Relaxed structures: Fd-3m La2Zr2O7(110) on F-43m ScNiSb(110)

1 cell of La2Zr2O7(110) on 3 of ScNiSb(110), with [1-10] along [1-1-2]; the film is strained by −2.6% and −2.6% in the plane and +2.2% along its normal. The learned potential PET-MAD placed the film on the substrate, for up to three pairs of terminations. DFT then relaxed up to 6 Å on each side of the interface, with the rest of the substrate held and the rest of the film rigid, and the same atoms of each slab alone.

The interface (20 La, 33 Ni, 70 O, 33 Sb, 33 Sc and 20 Zr atoms), relaxed in r2SCAN+rVV10:
209
Lattice="4.2891 6.0657 0 -8.5783 6.0657 0 0 0 57.6" pbc="T T F"
Sb 0 3.015 7.065
Sb -4.289 9.081 7.065
Sb 0 9.081 7.065
Sc -4.288 6.031 7.268
Sc 0.001 6.031 7.268
Sc -4.288 12.096 7.268
Ni -2.145 4.454 7.368
Ni 2.144 4.454 7.368
Ni -2.145 10.52 7.368
Sc -2.142 3.027 9.318
Sb -6.434 6.076 9.347
Sb -2.145 6.076 9.347
Sb 2.144 6.076 9.347
Sc -6.431 9.093 9.318
Sc -2.142 9.093 9.318
Ni 0 1.508 9.362
Ni -4.289 7.574 9.362
Ni 0 7.574 9.362
Sc 0.002 0.001 11.483
Sb -4.29 3.034 11.481
Sb -0.001 3.034 11.481
Ni -2.145 4.547 11.483
Ni 2.144 4.547 11.483
Sc -4.287 6.067 11.483
Sc 0.002 6.067 11.483
Sb -4.29 9.1 11.481
Ni -2.145 10.612 11.483
Ni 0 1.516 13.609
Sc -2.145 3.033 13.609
Sc 2.145 3.033 13.609
Sb -6.434 6.066 13.609
Sb -2.145 6.066 13.609
Sb 2.145 6.066 13.609
Ni -4.289 7.582 13.609
Ni 0 7.582 13.609
Sc -2.145 9.099 13.609
Sc 0 0 15.753
Sb -4.289 3.033 15.753
Sb 0 3.033 15.753
Ni -6.434 4.549 15.753
Ni -2.145 4.549 15.753
Ni 2.145 4.549 15.753
Sc -4.289 6.066 15.753
Sc 0 6.066 15.753
Sb -4.289 9.099 15.753
Ni 0 1.516 17.898
Sc -2.145 3.033 17.898
Sc 2.145 3.033 17.898
Sb -6.434 6.066 17.898
Sb -2.145 6.066 17.898
Sb 2.145 6.066 17.898
Ni -4.289 7.582 17.898
Ni 0 7.582 17.898
Sc -2.145 9.099 17.898
Sc 0 0 20.042
Sb -4.289 3.033 20.042
Sb 0 3.033 20.042
Ni -6.434 4.549 20.042
Ni -2.145 4.549 20.042
Ni 2.145 4.549 20.042
Sc -4.289 6.066 20.042
Sc 0 6.066 20.042
Sb -4.289 9.099 20.042
Ni 0 1.516 22.187
Sc -2.145 3.033 22.187
Sc 2.145 3.033 22.187
Sb -6.434 6.066 22.187
Sb -2.145 6.066 22.187
Sb 2.145 6.066 22.187
Ni -4.289 7.582 22.187
Ni 0 7.582 22.187
Sc -2.145 9.099 22.187
Sb 0.014 3.024 24.321
Ni -6.438 4.562 24.308
Ni -2.147 4.551 24.349
Ni 2.146 4.552 24.327
Sc -0.021 6.041 24.322
Sb -4.315 9.091 24.316
Sb 0.002 9.085 24.301
Sc -4.291 12.126 24.337
Sc -4.273 6.056 24.354
Ni -0.019 7.508 26.344
Sc -2.213 9.067 26.373
Ni 0.009 1.487 26.46
Sc -2.07 3.041 26.451
Sc 2.146 3.051 26.504
Sb -6.424 6.107 26.464
Sb 2.119 6.095 26.47
Ni -4.301 7.546 26.482
Sb -2.171 6.054 26.59
Sb -4.306 3.137 28.194
Ni -2.207 10.584 28.387
Ni 2.152 4.515 28.463
Sc -4.3 12.109 28.543
Sb 0.014 2.997 28.694
Sc 0.04 6.139 28.726
Sb -4.28 9.135 28.712
Ni -2.188 4.628 28.778
Sc -4.468 6.154 28.857
O -2.323 4.122 30.708
O -0.157 6.612 30.666
O -4.336 5.98 30.977
La -4.656 3.335 31.14
Zr -2.138 6.133 31.125
O -2.311 8.078 31.728
La -0.979 2.937 32.283
O -6.447 4.68 32.337
O -5.153 8.352 32.744
O -0.862 0.613 32.82
Zr -5.448 6.383 32.836
O -3.321 2.502 32.86
O 0.929 3.922 32.871
O -1.497 5.55 32.931
La 1.036 6.161 32.858
Zr -3.38 9.26 32.996
O -4.176 5.697 34.181
O -6.674 6.772 34.439
O -2.362 8.374 34.502
O -4.262 10.24 34.561
Zr -0.138 0.199 34.719
La 1.954 3.225 34.774
Zr -2.196 6.253 34.803
La -4.181 3.141 34.903
O -0.341 2.19 35.142
O 2.201 5.756 35.148
O -0.257 6.76 35.124
O -2.159 4.352 35.395
O -2.958 2.199 36.755
Zr -1.165 3.205 36.756
O -5.425 3.944 36.757
O 0.629 4.208 36.76
O -7.998 5.752 36.757
La -5.457 6.237 36.757
Zr 0.977 6.237 36.755
O -2.916 6.723 36.756
O -5.483 8.531 36.757
La -3.311 9.27 36.756
O -0.287 2.207 38.381
O -2.046 4.204 38.377
O 2.217 5.737 38.376
O -0.259 6.74 38.378
Zr -0.096 0.174 38.704
La -4.382 3.204 38.704
La 2.051 3.205 38.705
Zr -2.238 6.237 38.703
O -4.218 5.736 39.031
O -6.693 6.741 39.032
O -2.432 8.272 39.03
O -4.186 10.274 39.033
O -0.771 0.657 40.652
O -3.339 2.465 40.653
La -1.166 3.204 40.652
O 1.009 3.944 40.653
O -5.804 4.208 40.656
O -1.565 5.752 40.653
Zr -5.456 6.237 40.651
La 0.977 6.237 40.653
O -5.102 8.265 40.651
Zr -3.31 9.271 40.652
O -4.217 5.737 42.272
O -6.693 6.74 42.274
O -2.432 8.273 42.277
O -4.191 10.27 42.274
Zr -0.094 0.171 42.6
La -4.383 3.205 42.601
La 2.052 3.204 42.6
Zr -2.24 6.24 42.601
O -0.288 2.206 42.927
O -2.041 4.208 42.929
O 2.216 5.736 42.928
O -0.259 6.741 42.928
O -2.958 2.199 44.547
Zr -1.165 3.205 44.548
O -5.425 3.944 44.55
O -7.998 5.752 44.55
La -5.457 6.237 44.55
Zr 0.977 6.237 44.548
O -2.916 6.723 44.549
O -5.483 8.531 44.55
La -3.311 9.27 44.549
O 0.629 4.208 44.552
O -0.3 2.189 46.123
O -2.067 4.218 46.135
O 2.225 5.761 46.121
O -0.276 6.751 46.13
La -4.256 3.112 46.378
Zr -2.207 6.217 46.445
Zr -0.126 0.192 46.601
La 2.013 3.233 46.581
O -6.683 6.764 46.832
O -4.215 10.255 46.837
O -4.216 5.678 46.863
O -2.367 8.29 46.867
O -0.949 0.778 48.428
O 0.898 4.019 48.402
O -1.519 5.735 48.363
Zr -5.356 6.285 48.385
Zr -3.319 9.162 48.389
O -3.581 2.633 48.49
La -1.163 3.156 48.526
La 1.032 6.248 48.541
O -5.139 8.29 48.537
O -6.352 4.599 48.924
O -4.144 5.807 49.952
O -2.464 8.18 49.955
Zr -2.061 6.115 50.209
La -4.542 3.328 50.365
O -2.141 4.091 50.558
O -0.179 6.858 50.567

The strained slab of Fd-3m La2Zr2O7(110) alone (20 La, 70 O and 20 Zr atoms), relaxed in r2SCAN+rVV10:
110
Lattice="4.2891 6.0657 0 -8.5783 6.0657 0 0 0 33.6" pbc="T T F"
O -2.169 4.084 6.882
O -0.205 6.859 6.883
La -4.561 3.309 7.084
Zr -2.082 6.105 7.228
O -4.169 5.79 7.486
O -2.483 8.177 7.483
O -6.376 4.591 8.507
La -1.176 3.149 8.909
La 1.006 6.236 8.909
O -5.15 8.272 8.899
O -0.959 0.761 9.018
O -3.57 2.608 8.961
O 0.892 4.001 9.029
O -1.541 5.723 9.073
Zr -5.382 6.273 9.054
Zr -3.342 9.158 9.052
O -4.234 5.654 10.571
O -6.695 6.755 10.617
O -2.375 8.284 10.569
O -4.236 10.236 10.613
Zr -0.141 0.181 10.846
La 1.995 3.22 10.874
Zr -2.228 6.208 11
La -4.283 3.112 11.065
O -0.313 2.182 11.317
O -2.08 4.21 11.31
O 2.204 5.744 11.317
O -0.295 6.735 11.31
O -2.975 2.189 12.899
Zr -1.183 3.194 12.9
O -5.442 3.933 12.902
O 0.612 4.197 12.904
O -8.016 5.741 12.901
La -5.474 6.227 12.901
Zr 0.96 6.226 12.899
O -2.933 6.712 12.9
O -5.501 8.521 12.901
La -3.328 9.26 12.9
O -0.304 2.197 14.525
O -2.063 4.194 14.522
O 2.199 5.726 14.52
O -0.276 6.73 14.522
Zr -0.113 0.164 14.849
La -4.399 3.193 14.848
La 2.034 3.194 14.849
Zr -2.256 6.227 14.848
O -4.235 5.725 15.176
O -6.71 6.73 15.176
O -2.45 8.261 15.175
O -4.203 10.263 15.178
O -0.789 0.646 16.797
O -3.356 2.455 16.798
La -1.183 3.194 16.797
O 0.992 3.933 16.798
O -5.822 4.197 16.8
O -1.582 5.742 16.798
Zr -5.474 6.226 16.796
La 0.96 6.227 16.798
O -5.119 8.254 16.795
Zr -3.327 9.26 16.797
O -4.234 5.726 18.417
O -6.71 6.73 18.419
O -2.449 8.262 18.422
O -4.208 10.259 18.418
Zr -0.111 0.161 18.744
La -4.4 3.194 18.746
La 2.035 3.193 18.745
Zr -2.257 6.229 18.745
O -0.305 2.195 19.071
O -2.059 4.197 19.074
O 2.198 5.725 19.072
O -0.276 6.73 19.073
O -2.975 2.189 20.692
Zr -1.183 3.194 20.693
O -5.442 3.933 20.694
O 0.612 4.197 20.697
O -8.016 5.741 20.694
La -5.474 6.227 20.694
Zr 0.96 6.226 20.692
O -2.933 6.712 20.693
O -5.501 8.521 20.694
La -3.328 9.26 20.693
O -0.318 2.179 22.267
O -2.084 4.207 22.28
O 2.207 5.75 22.265
O -0.294 6.741 22.275
La -4.274 3.102 22.523
Zr -2.224 6.207 22.59
Zr -0.143 0.182 22.745
La 1.996 3.222 22.725
O -4.233 5.667 23.007
O -6.7 6.753 22.976
O -2.385 8.28 23.011
O -4.232 10.244 22.981
O 0.881 4.008 24.547
O -1.536 5.724 24.508
Zr -5.373 6.274 24.529
Zr -3.336 9.151 24.534
O -0.966 0.768 24.573
O -3.598 2.623 24.635
La -1.18 3.145 24.671
La 1.015 6.237 24.686
O -5.156 8.28 24.681
O -6.369 4.589 25.069
O -4.161 5.796 26.096
O -2.481 8.169 26.1
Zr -2.078 6.105 26.353
La -4.56 3.317 26.509
O -2.158 4.08 26.702
O -0.197 6.847 26.711
